Relaxed surfaces of KLi3Nb4O8 (P-3m1)

Miller indices refer to the conventional cell with roughly a = 2.9 Å, c = 22.1 Å. A slab's termination, or an adsorbate's site, needn't be the most stable one. Unless it was free, the lattice is the bulk crystal's, which may come from another functional.

A (0001) slab (2 K, 6 Li, 8 Nb and 16 O atoms), relaxed in r2SCAN:
32
Lattice="2.9302 0 0 0 5.0752 0 0 0 37.6713" pbc="T T F"
K 0 0.012 7.915
O 0 1.687 9.784
O 1.465 4.235 9.764
Nb 1.465 0.852 11.042
Nb 0 3.378 11.026
O 1.465 4.225 12.347
O 0 1.696 12.355
Li 1.465 2.542 13.618
Li 0 5.071 13.617
O 1.465 0.845 14.924
O 0 3.384 14.924
Nb 0 1.692 16.235
Nb 1.465 4.229 16.235
O 1.465 0.846 17.55
O 0 3.383 17.55
Li 0 0 18.836
Li 1.465 2.537 18.835
O 0 1.692 20.121
O 1.465 4.229 20.121
Nb 1.465 0.846 21.437
Nb 0 3.383 21.436
O 0 1.692 22.747
O 1.465 4.229 22.747
Li 1.465 2.542 24.054
Li 0 5.071 24.054
O 1.465 0.842 25.316
O 0 3.387 25.324
Nb 0 1.686 26.63
Nb 1.465 4.235 26.645
O 1.465 0.851 27.887
O 0 3.378 27.907
K 1.465 2.526 29.757

A (10-10) slab (5 K, 15 Li, 20 Nb and 40 O atoms), relaxed in r2SCAN with the first 36 atoms held:
80
Lattice="2.9302 0 0 0 22.1113 0 0 0 29.0939" pbc="T T F"
K 0 0 12.009
Li 0 5.853 12.009
Li 0 11.056 12.009
Li 0 16.258 12.009
O 1.465 1.949 12.855
O 1.465 4.567 12.855
Nb 1.465 8.454 12.855
O 1.465 12.341 12.855
O 1.465 14.973 12.855
Nb 1.465 18.86 12.855
Nb 0 3.251 13.701
O 0 7.138 13.701
O 0 9.77 13.701
Nb 0 13.657 13.701
O 0 17.544 13.701
O 0 20.162 13.701
K 1.465 0 14.547
Li 1.465 5.853 14.547
Li 1.465 11.056 14.547
Li 1.465 16.258 14.547
O 0 1.949 15.393
O 0 4.567 15.393
Nb 0 8.454 15.393
O 0 12.341 15.393
O 0 14.973 15.393
Nb 0 18.86 15.393
Nb 1.465 3.251 16.239
O 1.465 7.138 16.239
O 1.465 9.77 16.239
Nb 1.465 13.657 16.239
O 1.465 17.544 16.239
O 1.465 20.162 16.239
K 0 0 17.085
Li 0 5.853 17.085
Li 0 11.056 17.085
Li 0 16.258 17.085
Nb 1.465 8.454 7.932
Nb 1.465 18.761 7.878
O 0 20.125 8.515
O 0 7.13 8.676
O 0 9.779 8.678
O 0 17.489 8.691
K 1.465 0.194 8.944
Li 1.465 5.781 9.677
Li 1.465 11.119 9.655
Li 1.465 16.194 9.668
O 0 1.951 10.34
Nb 0 8.454 10.346
Nb 0 18.877 10.317
O 0 4.557 10.424
O 0 12.344 10.432
O 0 14.965 10.438
Nb 1.465 3.225 11.139
O 1.465 20.16 11.13
O 1.465 7.149 11.185
O 1.465 9.76 11.185
Nb 1.465 13.655 11.167
O 1.465 17.571 11.171
O 1.465 4.54 17.923
Nb 1.465 8.456 17.927
O 1.465 12.352 17.909
O 1.465 14.962 17.909
O 1.465 1.951 17.964
Nb 1.465 18.886 17.954
O 0 7.147 18.656
O 0 9.767 18.662
Nb 0 13.658 18.748
O 0 17.554 18.67
Nb 0 3.234 18.777
O 0 20.16 18.754
Li 1.465 5.917 19.426
Li 1.465 10.992 19.439
Li 1.465 16.331 19.417
K 1.465 21.917 20.15
O 0 4.622 20.403
O 0 12.332 20.416
O 0 14.982 20.418
O 0 1.986 20.578
Nb 1.465 3.35 21.216
Nb 1.465 13.657 21.162

A (01-12) slab (5 K, 15 Li, 20 Nb and 40 O atoms), relaxed in r2SCAN:
80
Lattice="2.9302 0 0 0 22.6863 0 0 0 27.7811" pbc="T T F"
Nb 0 7.968 8.033
Nb 1.465 18.633 8.11
K 1.465 22.298 8.112
Li 0 15.79 8.231
O 1.465 9.415 8.49
O 0 20.089 8.494
O 0 3.967 8.888
O 1.465 6.848 9.035
O 1.465 14.812 8.999
Li 0 10.868 9.125
O 0 1.484 9.233
O 0 17.483 9.163
O 1.465 12.246 9.597
Nb 1.465 2.903 9.745
Li 0 5.566 9.885
Nb 0 13.677 10.016
Nb 1.465 8.457 10.409
Li 1.465 16.44 10.369
Nb 0 19.169 10.518
O 0 9.913 10.947
O 1.465 20.573 11.044
O 1.465 4.562 11.179
K 0 22.634 11.209
Li 1.465 11.369 11.441
O 0 15.328 11.358
O 0 7.367 11.504
O 1.465 18.059 11.637
O 1.465 2.058 11.728
O 0 12.804 11.948
Nb 0 3.492 12.285
Li 1.465 6.184 12.482
Nb 1.465 14.261 12.476
Li 0 17.044 12.804
Nb 0 8.999 12.864
Nb 1.465 19.73 13.004
O 1.465 10.476 13.382
O 0 21.172 13.521
O 0 5.174 13.65
O 1.465 15.919 13.812
K 1.465 0.568 13.891
Li 0 11.911 13.891
O 1.465 7.902 13.97
O 0 18.647 14.132
O 0 2.65 14.26
O 1.465 13.345 14.399
Nb 1.465 4.091 14.777
Nb 0 14.823 14.917
Li 0 6.778 14.977
Nb 1.465 9.561 15.305
Li 1.465 17.638 15.299
Nb 0 20.33 15.496
O 0 11.017 15.833
O 1.465 5.762 16.144
O 1.465 21.763 16.053
Li 1.465 12.452 16.34
O 0 16.455 16.277
O 0 8.494 16.423
K 0 1.188 16.572
O 1.465 19.259 16.602
O 1.465 3.248 16.737
O 0 13.909 16.834
Nb 0 4.653 17.263
Li 1.465 7.382 17.412
Nb 1.465 15.365 17.372
Nb 0 10.144 17.765
Li 0 18.256 17.896
Nb 1.465 20.918 18.036
O 1.465 11.575 18.185
O 0 22.338 18.548
O 0 6.339 18.618
Li 0 12.954 18.656
O 1.465 16.973 18.746
O 1.465 9.01 18.782
O 0 19.854 18.893
O 0 3.732 19.287
O 1.465 14.407 19.291
Li 0 8.031 19.55
K 1.465 1.524 19.669
Nb 1.465 5.189 19.671
Nb 0 15.854 19.749

A (10-12) slab (5 K, 15 Li, 20 Nb and 40 O atoms), relaxed in r2SCAN with the first 26 atoms held:
80
Lattice="2.9302 0 0 0 22.6863 0 0 0 27.8293" pbc="T T F"
O 1.465 14.405 11.954
O 0 3.695 12.1
Nb 0 12.933 12.484
Nb 1.465 2.222 12.629
Li 1.465 10.208 12.727
K 0 21.551 12.727
Nb 1.465 18.193 12.824
Nb 0 7.483 12.969
O 0 16.721 13.354
O 1.465 6.011 13.499
O 0 11.271 13.839
Li 1.465 15.279 13.891
O 0 19.272 13.939
O 1.465 0.575 13.987
Li 0 4.569 14.036
O 1.465 8.576 14.088
O 0 13.837 14.427
O 1.465 3.127 14.573
Nb 1.465 12.365 14.957
Nb 0 1.655 15.103
Li 0 9.64 15.2
K 1.465 20.983 15.2
Nb 0 17.626 15.297
Nb 1.465 6.915 15.442
O 1.465 16.153 15.827
O 0 5.443 15.972
K 0 1.447 6.926
Nb 1.465 19.16 7.918
Nb 0 8.524 8.116
Li 1.465 11.403 8.22
O 0 17.736 8.427
O 1.465 7.083 8.596
O 0 20.309 8.875
O 1.465 1.873 8.977
O 0 12.375 9.009
O 1.465 9.708 9.141
Li 1.465 16.313 9.106
Li 0 5.651 9.293
O 0 14.937 9.595
O 1.465 4.306 9.773
K 1.465 22.181 9.866
Nb 1.465 13.515 10.025
Nb 0 2.848 10.143
Li 0 10.772 10.339
Nb 0 18.734 10.342
Nb 1.465 8.046 10.518
O 1.465 17.284 10.898
O 0 6.593 11.055
O 1.465 11.86 11.367
Li 0 15.836 11.439
O 1.465 19.833 11.418
O 0 1.189 11.459
Li 1.465 5.119 11.599
O 0 9.159 11.622
O 1.465 10.726 16.297
Li 0 14.767 16.336
O 1.465 18.659 16.447
O 0 0.03 16.536
Li 1.465 4.077 16.495
O 0 7.989 16.535
O 1.465 13.251 16.863
O 0 2.563 17.01
Nb 0 11.811 17.398
Nb 1.465 1.138 17.59
Li 1.465 8.988 17.835
Nb 1.465 16.995 17.812
Nb 0 6.355 17.939
O 0 15.527 18.143
O 1.465 4.905 18.319
K 0 20.307 18.295
Li 1.465 14.239 18.659
Li 0 3.621 18.8
O 1.465 7.383 18.827
O 0 10.197 18.761
O 0 17.941 18.793
O 1.465 22.309 19.156
O 0 12.741 19.328
O 1.465 2.193 19.466
Nb 1.465 11.302 19.771
Nb 0 0.815 20.026

A (01-11) slab (5 K, 15 Li, 20 Nb and 40 O atoms), relaxed in r2SCAN with the first 36 atoms held:
80
Lattice="2.9302 0 0 -1.4651 22.2564 0 0 0 29.5989" pbc="T T F"
O 0 2.322 12.229
O 1.465 10.189 12.178
Li 0 16.731 12.278
O 1.465 7.574 12.478
Nb 1.465 19.413 12.822
Nb 1.465 3.712 12.921
Li 0 11.562 12.872
O 1.465 15.551 13.265
Li 0 6.393 13.465
O 0 20.802 13.514
O 1.465 12.936 13.565
O 0 18.201 13.813
Nb 1.465 9.074 14.009
K 0 0.579 14.132
Nb 0 14.34 14.256
O 1.465 5.213 14.452
O 0 10.478 14.699
O 1.465 2.612 14.75
Li 1.465 17.02 14.8
O 0 7.863 14.999
Nb 0 19.702 15.343
Nb 0 4.001 15.442
Li 1.465 11.852 15.393
O 0 15.84 15.786
Li 1.465 6.683 15.986
O 1.465 21.091 16.035
O 0 13.225 16.087
O 1.465 18.49 16.334
Nb 0 9.363 16.53
K 1.465 0.868 16.653
Nb 1.465 14.629 16.777
O 0 5.502 16.973
O 1.465 10.767 17.22
O 0 2.901 17.271
Li 0 17.31 17.321
O 1.465 8.152 17.52
Nb 1.465 18.753 7.881
K 0 0.191 8.384
O 0 20.178 8.366
O 0 17.575 8.824
Nb 1.465 8.56 9.096
O 1.465 4.497 9.589
O 1.465 1.99 9.673
O 0 9.946 9.703
O 0 7.344 9.971
Li 1.465 16.397 9.956
Nb 0 3.355 10.332
Nb 0 19.126 10.298
Li 1.465 11.366 10.522
Li 1.465 5.99 10.759
O 0 15.268 10.863
O 1.465 20.48 10.956
O 0 12.668 11.159
O 1.465 17.929 11.295
K 1.465 0.263 11.451
Nb 0 8.789 11.507
Nb 1.465 14.051 11.738
O 0 4.874 11.924
Li 0 12.124 17.893
Nb 1.465 20.012 17.882
Nb 1.465 4.258 17.961
O 1.465 16.111 18.289
Li 0 6.953 18.415
O 0 21.361 18.534
O 1.465 13.515 18.582
O 0 18.766 18.746
Nb 1.465 9.667 19.039
Nb 0 14.909 19.269
O 1.465 5.799 19.481
O 0 11.04 19.623
Li 1.465 17.648 19.626
K 0 0.957 19.754
O 1.465 3.144 19.876
O 0 8.431 19.923
Li 1.465 12.37 20.265
Nb 0 4.549 20.413
Li 1.465 7.373 20.602
O 0 16.412 20.779
O 0 13.775 21.076
Nb 1.465 15.181 21.668

A (20-21) slab (9 K, 27 Li, 36 Nb and 72 O atoms), relaxed in r2SCAN with the first 69 atoms held:
144
Lattice="2.9302 0 0 1.4651 44.2953 0 0 0 29.4442" pbc="T T F"
O 1.465 4.221 12.028
Nb 1.465 35.467 12.127
K 2.93 21.784 12.189
Nb 1.465 8.101 12.251
O 1.465 39.348 12.349
O 1.465 11.982 12.473
Li 2.93 27.627 12.524
O 1.465 41.962 12.499
O 1.465 14.61 12.624
Nb 2.93 2.858 12.797
Nb 1.465 18.49 12.847
Li 2.93 32.822 12.822
O 2.93 6.739 13.02
O 1.465 23.682 13.145
Li 2.93 38.016 13.12
O 2.93 9.367 13.171
O 1.465 26.296 13.295
Nb 2.93 13.247 13.393
Nb 1.465 30.176 13.517
K 2.93 43.859 13.455
O 2.93 17.127 13.616
O 1.465 34.057 13.74
Li 1.465 5.407 13.791
O 2.93 19.741 13.766
O 1.465 36.685 13.891
Li 1.465 10.601 14.089
Nb 2.93 24.933 14.064
Nb 1.465 40.565 14.114
O 2.93 28.814 14.287
O 2.93 1.462 14.412
Li 1.465 15.796 14.387
O 2.93 31.442 14.437
O 2.93 4.075 14.562
K 1.465 21.639 14.722
Nb 2.93 35.322 14.66
Nb 2.93 7.956 14.784
O 2.93 39.202 14.883
O 2.93 11.836 15.007
O 2.93 41.816 15.033
Li 1.465 27.482 15.057
O 2.93 14.464 15.158
Nb 1.465 2.712 15.331
Nb 2.93 18.345 15.38
Li 1.465 32.676 15.355
O 1.465 6.593 15.553
O 1.465 9.221 15.704
O 2.93 23.537 15.678
Li 1.465 37.871 15.654
O 2.93 26.15 15.828
Nb 1.465 13.102 15.927
K 1.465 43.714 15.989
O 1.465 16.982 16.149
Nb 2.93 30.031 16.051
Li 2.93 5.262 16.324
O 1.465 19.596 16.299
O 2.93 33.911 16.274
O 2.93 36.539 16.424
Li 2.93 10.456 16.622
Nb 1.465 24.787 16.597
Nb 2.93 40.42 16.647
O 1.465 28.668 16.82
O 1.465 1.316 16.945
Li 2.93 15.65 16.92
O 1.465 31.296 16.971
O 1.465 3.93 17.095
Nb 1.465 35.177 17.193
Nb 1.465 7.81 17.318
K 2.93 21.493 17.256
O 1.465 39.057 17.416
Nb 1.465 18.699 7.868
O 2.93 17.392 8.598
O 2.93 20.019 8.583
Nb 1.465 30.457 8.605
K 1.465 22.166 9.134
Nb 1.465 40.786 9.15
O 2.93 29.091 9.274
O 2.93 31.739 9.426
Li 1.465 15.995 9.523
Nb 2.93 8.208 9.829
O 2.93 39.459 9.867
O 2.93 42.102 9.883
O 2.93 12.248 10.12
O 2.93 14.783 10.215
Li 1.465 27.687 10.189
Nb 2.93 18.661 10.317
K 1.465 44.271 10.413
O 1.465 6.862 10.5
Li 1.465 33.025 10.474
O 1.465 9.462 10.64
O 2.93 23.831 10.635
Nb 1.465 13.402 10.832
Li 1.465 38.089 10.774
O 2.93 26.428 10.869
Nb 2.93 30.32 11.013
O 1.465 17.319 11.086
O 1.465 19.894 11.203
O 2.93 34.198 11.321
Li 2.93 5.458 11.412
Li 2.93 10.828 11.384
Nb 1.465 25.055 11.506
O 2.93 36.813 11.47
Nb 2.93 40.726 11.592
O 1.465 28.969 11.78
O 1.465 1.618 11.942
Li 2.93 15.883 11.873
O 1.465 31.575 11.929
O 1.465 11.701 17.527
O 1.465 41.66 17.501
Li 2.93 27.338 17.576
O 1.465 14.309 17.676
Li 2.93 32.527 17.814
Nb 2.93 2.552 17.852
Nb 1.465 18.224 17.939
O 2.93 6.463 17.973
Li 2.93 37.812 18.041
O 2.93 9.077 18.125
O 1.465 23.392 18.241
Nb 2.93 12.958 18.434
O 1.465 25.983 18.35
O 2.93 16.853 18.579
Nb 1.465 29.869 18.573
Li 1.465 5.193 18.668
O 2.93 19.451 18.81
O 1.465 33.753 18.805
O 1.465 36.427 18.933
Li 1.465 10.255 18.967
K 2.931 43.298 19.033
Nb 2.93 24.626 19.128
O 2.93 28.533 19.229
Li 1.465 15.591 19.252
O 2.93 31.153 19.387
O 2.93 1.175 19.561
O 2.93 3.816 19.577
Nb 2.93 35.085 19.636
Li 1.465 27.237 19.942
O 2.93 11.541 20.032
Li 1.465 32.253 20.017
O 2.93 14.181 20.185
Nb 1.465 2.49 20.293
K 1.466 21.11 20.316
Nb 1.465 12.819 20.849
O 2.93 23.272 20.849
O 2.93 25.919 20.836
Nb 1.465 24.594 21.572

A (10-11) slab (5 K, 15 Li, 20 Nb and 40 O atoms), relaxed in r2SCAN with the first 37 atoms held:
80
Lattice="2.9302 0 0 1.4651 22.2564 0 0 0 29.747" pbc="T T F"
O 1.465 11.585 12.079
O 2.93 6.32 12.326
O 1.465 14.201 12.379
K 2.93 21.388 12.352
O 2.93 8.935 12.626
Nb 1.465 18.062 12.822
Li 1.465 4.947 13.02
Nb 2.93 12.797 13.069
O 2.93 0.972 13.415
O 2.93 16.658 13.512
Li 1.465 10.116 13.613
O 2.93 3.573 13.714
O 2.93 19.259 13.811
Nb 2.93 7.435 14.157
Li 1.465 15.284 14.206
Nb 1.465 2.169 14.404
O 2.93 11.296 14.6
O 1.465 6.031 14.847
O 2.93 13.911 14.9
K 1.465 21.099 14.873
O 1.465 8.646 15.147
Nb 2.93 17.773 15.343
Li 2.93 4.657 15.541
Nb 1.465 12.507 15.59
O 1.465 0.683 15.936
O 1.465 16.369 16.033
Li 2.93 9.826 16.134
O 1.465 3.284 16.235
O 1.465 18.97 16.332
Nb 1.465 7.145 16.678
Li 2.93 14.995 16.727
Nb 2.93 1.879 16.925
O 1.465 11.007 17.121
O 2.93 5.741 17.368
O 1.465 13.622 17.421
K 2.93 20.81 17.395
O 2.93 8.356 17.668
Nb 1.465 18.534 7.866
O 2.93 17.171 8.526
O 2.93 19.813 8.66
Li 1.465 10.791 8.998
Nb 2.93 7.917 9.209
Li 1.465 15.802 9.345
K 1.465 21.946 9.318
O 2.93 11.856 9.678
O 1.465 6.538 9.844
O 2.93 14.467 9.979
O 1.465 9.209 10.099
Nb 2.93 18.366 10.304
Nb 1.465 13.097 10.56
Li 2.93 5.132 10.683
O 1.465 1.252 10.916
O 1.465 16.967 11.004
Li 2.93 10.392 11.176
O 1.465 3.829 11.297
O 1.465 19.547 11.258
Nb 1.465 7.706 11.647
Li 2.93 15.568 11.702
Nb 2.93 2.431 11.856
Nb 1.465 17.51 17.89
Li 1.465 4.424 18.045
Nb 2.93 12.225 18.092
O 2.93 16.108 18.449
O 2.93 0.385 18.489
O 2.93 2.95 18.749
Li 1.465 9.45 18.831
O 2.93 18.684 18.829
Li 1.465 14.812 19.058
Nb 2.93 6.844 19.226
Nb 1.465 1.566 19.442
O 2.93 10.786 19.631
O 1.465 5.433 19.764
O 2.93 13.386 19.896
O 1.465 7.958 20.003
Li 2.93 4.181 20.387
K 1.465 20.255 20.423
Nb 1.465 12.002 20.505
O 1.465 0.114 21.098
O 1.465 2.738 21.23
Nb 2.93 1.392 21.885

A (01-13) slab (5 K, 15 Li, 20 Nb and 40 O atoms), relaxed in r2SCAN with the first 28 atoms held:
80
Lattice="2.9302 0 0 -1.4651 23.3851 0 0 0 27.797" pbc="T T F"
O 0 11.441 11.685
Li 1.465 12.932 12.066
O 0 14.422 12.448
O 0 8.952 12.542
O 1.465 6.246 12.579
Nb 1.465 21.413 12.725
Nb 1.465 15.942 12.819
Li 0 18.677 12.772
O 0 22.919 13.101
K 0 1.652 13.266
O 1.465 3.771 13.431
Nb 0 10.747 13.713
Nb 0 5.277 13.807
Li 1.465 8.012 13.76
O 1.465 17.737 13.99
O 0 20.443 13.953
O 1.465 12.267 14.084
Li 0 13.758 14.466
O 1.465 15.249 14.847
O 1.465 9.778 14.941
O 0 7.072 14.978
Nb 0 22.239 15.124
Nb 0 16.768 15.218
Li 1.465 19.503 15.171
O 0 0.36 15.5
K 1.465 2.478 15.665
O 0 4.597 15.83
Nb 1.465 11.573 16.112
K 0 0.151 7.612
O 1.465 4.645 8.011
Nb 1.465 19.858 7.965
O 0 21.348 8.207
Li 0 17.013 8.42
O 1.465 2.152 8.532
Nb 0 3.611 8.935
Nb 0 9.229 8.982
Li 1.465 6.173 9.107
O 0 18.81 9.123
O 1.465 10.709 9.326
O 1.465 16.131 9.304
Li 0 12.212 9.811
O 1.465 8.121 10.063
O 0 5.41 10.205
O 1.465 13.642 10.154
Nb 0 20.621 10.307
Nb 0 15.103 10.435
Li 1.465 17.885 10.454
K 1.465 0.769 10.642
O 1.465 22.073 10.696
O 0 2.939 10.982
Nb 1.465 9.929 11.319
Nb 1.465 4.421 11.405
Li 0 7.155 11.379
O 1.465 19.618 11.528
O 0 16.891 11.594
Li 0 8.834 16.134
Nb 1.465 6.073 16.212
O 1.465 21.314 16.347
O 0 18.53 16.385
O 0 13.072 16.481
Li 1.465 14.51 16.881
O 0 16.066 17.212
O 0 10.582 17.308
O 1.465 7.908 17.441
Nb 1.465 17.562 17.593
Nb 1.465 23.14 17.564
Li 0 20.475 17.739
O 1.465 1.225 17.875
O 1.465 5.37 18.294
Li 1.465 9.839 18.424
Nb 0 12.38 18.533
O 0 22.194 18.544
Nb 0 6.845 18.55
K 0 3.2 18.759
O 1.465 13.868 18.788
O 1.465 19.31 18.787
Li 0 15.235 19.129
O 1.465 11.386 19.492
O 1.465 16.831 19.606
Nb 0 18.308 19.9

A (10-13) slab (5 K, 15 Li, 20 Nb and 40 O atoms), relaxed in r2SCAN with the first 29 atoms held:
80
Lattice="2.9302 0 0 1.4651 23.3851 0 0 0 28.0739" pbc="T T F"
O 2.93 21.649 11.872
O 1.465 3.72 11.962
Li 2.93 2.23 12.343
Nb 1.465 15.906 12.579
O 1.465 0.739 12.725
O 1.465 6.209 12.819
K 2.93 19.255 12.837
O 2.93 8.915 12.856
O 2.93 14.385 12.95
Nb 1.465 22.604 13.096
Li 1.465 12.895 13.331
O 2.93 11.404 13.713
O 2.93 16.861 13.802
Nb 1.465 4.414 13.99
Li 2.93 7.149 14.037
Nb 1.465 9.884 14.084
O 1.465 20.822 14.272
O 2.93 2.894 14.361
Li 1.465 1.403 14.743
Nb 2.93 15.079 14.978
O 1.465 23.298 15.124
O 2.93 5.383 15.218
K 1.465 18.429 15.237
O 1.465 8.089 15.255
O 1.465 13.559 15.349
Nb 2.93 21.778 15.495
Li 2.93 12.068 15.731
O 1.465 10.578 16.112
O 1.465 16.035 16.202
K 2.93 22.421 7.35
Nb 1.465 17.349 7.792
O 2.93 15.895 8.157
O 2.93 10.496 8.326
Li 1.465 14.34 8.675
O 2.93 18.402 8.846
O 2.93 12.976 9.018
Nb 1.465 5.922 9.255
Nb 1.465 11.494 9.28
Li 2.93 8.951 9.403
O 1.465 22.596 9.444
O 2.93 4.447 9.604
Li 1.465 2.945 10.124
K 1.465 20.141 10.063
Nb 2.93 16.687 10.163
O 2.93 7.033 10.337
O 2.93 1.556 10.465
O 1.465 9.708 10.514
O 1.465 15.199 10.571
Nb 1.465 0.066 10.698
Li 2.93 13.651 10.931
O 1.465 12.199 11.327
O 1.465 17.677 11.342
Nb 2.93 5.228 11.596
Li 1.465 7.981 11.655
Nb 2.93 10.706 11.71
Nb 2.93 3.6 16.362
Li 1.465 6.326 16.412
Nb 2.93 9.074 16.478
O 1.465 2.109 16.748
O 2.93 20.027 16.764
Li 2.93 0.674 17.146
Nb 1.465 14.216 17.406
O 1.465 4.606 17.55
O 2.93 22.507 17.485
O 2.93 12.724 17.595
O 2.93 7.266 17.74
Nb 1.465 21.029 17.921
Li 1.465 11.385 17.977
K 2.93 17.471 18.246
O 2.93 9.842 18.466
O 2.93 15.062 18.472
Li 2.93 5.37 18.653
Nb 1.465 2.837 18.793
Nb 1.465 8.378 18.818
O 2.93 1.359 19.055
O 1.465 19.369 19.331
Li 1.465 0.016 19.391
O 2.93 3.84 19.742
O 1.465 21.9 19.892
Nb 2.93 20.472 20.313
